Relaxed structures from a DFT study of an extra B atom in amorphous MoN

They can include metastable forms, forms that only their symmetry keeps from distorting, and reference structures, such as a clean host or a free molecule. Many lattices were held, and may come from another functional. Learned potentials proposed many of the starting structures, and made any amorphous part.

A cell of the glass after its guest was taken out (56 Mo and 56 N atoms), relaxed in r2SCAN:
112
Lattice="10.7086 -0.1 0.0716 -0.1026 10.9408 0.0457 0.0728 0.0452 10.838" pbc="T T T"
Mo 0.033 10.554 0.049
Mo 5.518 8.076 0.101
N 1.722 2.48 0.463
Mo 2.949 4.083 0.531
Mo 10.394 4.845 0.561
N 1.998 10.706 0.738
Mo 1.916 6.856 0.816
Mo 7.808 2.772 0.935
Mo 10.467 2.07 1.041
N 6.325 1.295 1.135
N 3.633 8.121 1.061
Mo 7.921 10.864 1.087
N 6.239 6.535 1.516
N 8.464 4.765 1.553
N 6.155 9.542 1.611
Mo 7.658 8.121 1.672
N 3.988 2.75 1.815
N 3.192 5.662 1.927
Mo 2.463 1.31 2.027
N 0.381 3.943 2.01
N 0.395 6.429 2.032
Mo 10.335 8.169 2.04
N 8.83 1.477 2.231
Mo 2.691 9.341 2.444
N 8.725 9.696 2.64
N 6.641 3.334 2.748
Mo 4.617 6.864 2.728
N 4.003 0.052 2.756
N 0.681 9.672 2.78
Mo 6.907 5.218 2.962
N 8.724 6.999 2.985
Mo 10.295 0.212 3.092
Mo 5.382 1.757 3.079
Mo 9.712 5.137 3.162
Mo 3.855 4.182 3.33
Mo 2.113 6.652 3.607
N 1.403 1.041 3.728
Mo 0.918 3.066 3.677
Mo 5.313 9.73 3.712
Mo 7.858 2.118 3.939
N 6.657 0.399 4.047
N 9.552 3.338 4.103
N 2.077 4.625 4.308
N 6.576 8.307 4.475
N 3.986 6.571 4.619
Mo 8.062 9.831 4.643
Mo 3.119 0.333 4.693
Mo 1.042 9.064 4.662
N 9.235 0.685 4.837
N 4.99 3.112 4.848
N 7.113 5.332 4.969
N 9.766 5.835 5.061
Mo 8.216 7.29 5.091
Mo 3.594 8.422 5.125
N 9.735 8.669 5.137
Mo 5.183 5.172 5.428
Mo 3.064 3.222 5.559
Mo 8.553 4.06 5.641
Mo 0.328 0.881 5.653
Mo 5.827 1.293 5.703
Mo 0.764 5.428 5.67
N 1.457 7.319 5.696
N 1.108 2.642 5.789
N 7.428 2.435 5.97
N 1.546 10.392 6.117
N 3.87 1.238 6.433
Mo 6.064 9.036 6.397
Mo 8.259 0.516 6.749
N 3.903 4.477 6.987
N 5.488 6.75 7.024
N 8.416 6.834 7.027
N 4.05 9.167 6.957
Mo 9.088 8.906 7.072
N 6.384 -0.015 7.334
Mo 2.046 8.603 7.324
N 10.072 1.313 7.549
Mo 0.363 3.414 7.464
N 9.067 3.815 7.629
N 0.481 5.525 7.696
N 0.061 8.646 8.032
Mo 4.356 0.032 8.073
Mo 4.079 2.621 8.148
Mo 0.394 10.691 8.064
N 6.052 3.053 8.208
Mo 5.498 5.094 8.282
Mo 9.166 5.668 8.346
N 2.656 6.801 8.328
Mo 2.326 4.774 8.372
Mo 7.066 7.481 8.352
N 1.923 2.627 8.504
Mo 4.354 7.764 8.467
N 2.281 10.44 8.71
Mo 7.647 3.47 9.12
Mo 7.159 10.172 9.116
Mo 0.802 7.052 9.231
Mo 9.45 1.374 9.46
N 4.078 4.204 9.619
N 5.677 6.552 9.647
N 4.4 9.406 9.704
N 4.505 1.231 9.751
Mo 2.456 1.284 9.859
N 9.454 6.32 10.235
N 8.826 10.455 10.167
N 1.512 5.221 10.31
N 9.488 3.201 10.39
Mo 9.03 8.37 10.417
Mo 2.484 9.133 10.402
Mo 7.424 5.976 10.698
N 6.608 4.121 10.827
Mo 5.555 10.745 10.79
Mo 5.114 2.852 10.87
N 0.398 8.459 10.859
